Relaxed point defects in Th3Os4Si4 (I-43m)

Each is one defect in a periodic cell, named by the atoms that it adds and removes. Nearby atoms may have rearranged, and its site needn't be the most stable one. Unless it was free, the lattice is the bulk crystal's, which may come from another functional.

One Th vacancy (Os20Si20Th14), relaxed in r2SCAN:
54
Lattice="-7.5114 0 7.5114 7.5114 7.5114 0 -26.2898 -3.7557 3.7557" pbc="T T T"
Si -1.457 1.344 1.335
Si 1.441 6.154 1.357
Si -5.098 2.35 2.333
Si -2.217 5.086 2.425
Os -2.713 2.736 2.703
Os -10.278 2.763 2.72
Os -4.764 4.761 2.751
Th -18.757 -0.007 3.318
Th -11.252 -0.001 3.612
Th -22.512 -0.132 3.737
Th -15.059 -0.058 3.747
Th -7.495 -0.398 3.762
Th -7.459 3.598 3.913
Th -15.046 3.659 3.852
Os -10.278 4.791 4.748
Os -25.256 -2.763 4.757
Os -19.803 2.727 4.784
Os -12.276 2.739 4.773
Os -4.684 2.737 4.775
Os -2.713 4.808 4.775
Si -20.187 -2.287 5.119
Si -17.456 2.306 5.206
Si -9.921 2.344 5.168
Si -5.098 5.178 5.161
Si -16.424 -1.457 6.139
Si -21.264 1.436 6.076
Si -13.647 1.413 6.098
Si -6.102 1.423 6.088
Si -24.047 -1.34 6.175
Si -1.457 6.176 6.167
Os -21.566 -1.015 6.501
Os -14.021 -1.039 6.503
Os -23.588 1.028 6.483
Os -16.002 1.025 6.486
Os -8.491 1.04 6.471
Th -18.816 0.196 7.315
Th -11.305 0.038 7.473
Th -11.252 3.9 7.513
Th -18.757 4.194 7.518
Th -22.512 3.774 7.643
Th -15.059 3.764 7.57
Th -7.495 3.75 7.909
Os -23.558 -1.029 8.54
Os -16.085 -0.984 8.495
Os -21.566 1.01 8.526
Os -14.021 1.009 8.55
Si -28.477 -1.305 8.816
Si -21.096 -1.378 8.889
Si -24.047 1.336 8.851
Si -16.424 1.372 8.968
Si -20.187 2.392 9.798
Si -24.757 -2.422 9.934
Os -27.343 -2.757 10.268
Os -25.256 2.755 10.274

One Os vacancy (Os19Si20Th15), relaxed in r2SCAN:
54
Lattice="-7.5114 0 7.5114 7.5114 7.5114 0 -26.2898 -3.7557 3.7557" pbc="T T T"
Si -1.442 1.365 1.383
Si 1.415 6.112 1.415
Si -5.152 2.359 2.36
Si -2.348 5.169 2.374
Os -10.269 2.747 2.726
Os -4.766 4.745 2.746
Os -2.719 2.749 2.761
Th -11.374 0.022 3.649
Th -18.822 -0.012 3.712
Th -7.555 -0.01 3.746
Th -22.499 0.037 3.775
Th -15.11 0.011 3.756
Th -7.52 3.735 3.867
Th -15.131 3.888 3.921
Os -12.297 2.747 4.754
Os -4.75 2.749 4.793
Os -19.781 2.751 4.828
Os -10.272 4.775 4.751
Os -2.737 4.813 4.774
Si -17.41 2.286 5.124
Si -9.905 2.299 5.118
Si -20.17 -2.358 5.176
Si -5.138 5.169 5.163
Si -24.007 -1.509 6.039
Si -21.148 1.41 6.114
Si -13.639 1.392 6.087
Si -6.128 1.365 6.069
Si -1.37 6.156 6.141
Si -16.383 -1.51 6.151
Os -21.542 -1.02 6.499
Os -14.021 -1.028 6.497
Os -23.542 0.985 6.504
Os -16.027 1.018 6.507
Os -8.509 1.09 6.513
Th -18.778 0.011 7.424
Th -18.613 3.888 7.403
Th -26.27 0.037 7.546
Th -11.277 -0.01 7.467
Th -11.156 3.735 7.503
Th -22.488 3.757 7.557
Th -14.929 3.759 7.605
Th -7.329 3.622 7.693
Os -23.547 -1.02 8.504
Os -16.037 -1.028 8.513
Os -21.523 0.984 8.522
Os -13.995 0.983 8.539
Si -28.633 -1.369 8.924
Si -21.109 -1.383 8.936
Si -23.931 1.41 8.898
Si -16.447 1.392 8.895
Si -20.236 2.439 9.81
Si -24.87 -2.358 9.876
Os -27.314 -2.741 10.243
Os -25.218 2.751 10.264

One Si vacancy (Os20Si19Th15), relaxed in r2SCAN:
54
Lattice="-7.5114 0 7.5114 7.5114 7.5114 0 -26.2898 -3.7557 3.7557" pbc="T T T"
Si -1.372 1.423 1.383
Si 1.357 6.057 1.357
Si -5.119 2.317 2.392
Si -2.274 5.114 2.404
Os -10.259 2.736 2.739
Os -2.73 2.728 2.743
Os -4.717 4.787 2.794
Th -18.905 0.024 3.629
Th -15.027 3.596 3.585
Th -7.482 3.759 3.564
Th -7.482 -0.088 3.742
Th -14.959 -0.024 3.75
Th -11.178 -0.036 3.845
Th -22.934 -0.394 4.076
Os -10.281 4.782 4.742
Os -25.263 -2.7 4.783
Os -12.284 2.736 4.764
Os -4.768 2.728 4.782
Os -19.784 2.762 4.754
Os -2.702 4.739 4.809
Si -20.234 -2.366 5.098
Si -17.386 2.384 5.148
Si -9.854 2.412 5.168
Si -5.107 5.114 5.237
Si -16.489 -1.3 6.046
Si -21.123 1.392 6.057
Si -6.128 1.423 6.139
Si -1.421 6.15 6.09
Si -13.641 1.476 6.169
Os -14.026 -0.992 6.488
Os -16.043 1.048 6.491
Os -8.543 1.002 6.48
Os -23.504 1.114 6.542
Os -21.425 -0.977 6.551
Th -25.969 -0.394 7.112
Th -15.445 4.099 7.09
Th -7.726 3.801 7.297
Th -11.281 -0.088 7.541
Th -18.949 3.596 7.507
Th -22.533 3.748 7.512
Th -11.459 3.759 7.54
Th -18.785 -0.024 7.575
Os -16.046 -0.992 8.508
Os -21.51 1.02 8.535
Os -14.001 1.03 8.533
Os -23.494 -0.977 8.621
Si -21.124 -1.482 8.922
Si -28.612 -1.355 8.945
Si -23.988 1.392 8.923
Si -16.365 1.476 8.893
Si -24.947 -2.366 9.811
Si -20.134 2.251 9.911
Os -27.321 -2.799 10.236
Os -25.291 2.762 10.262
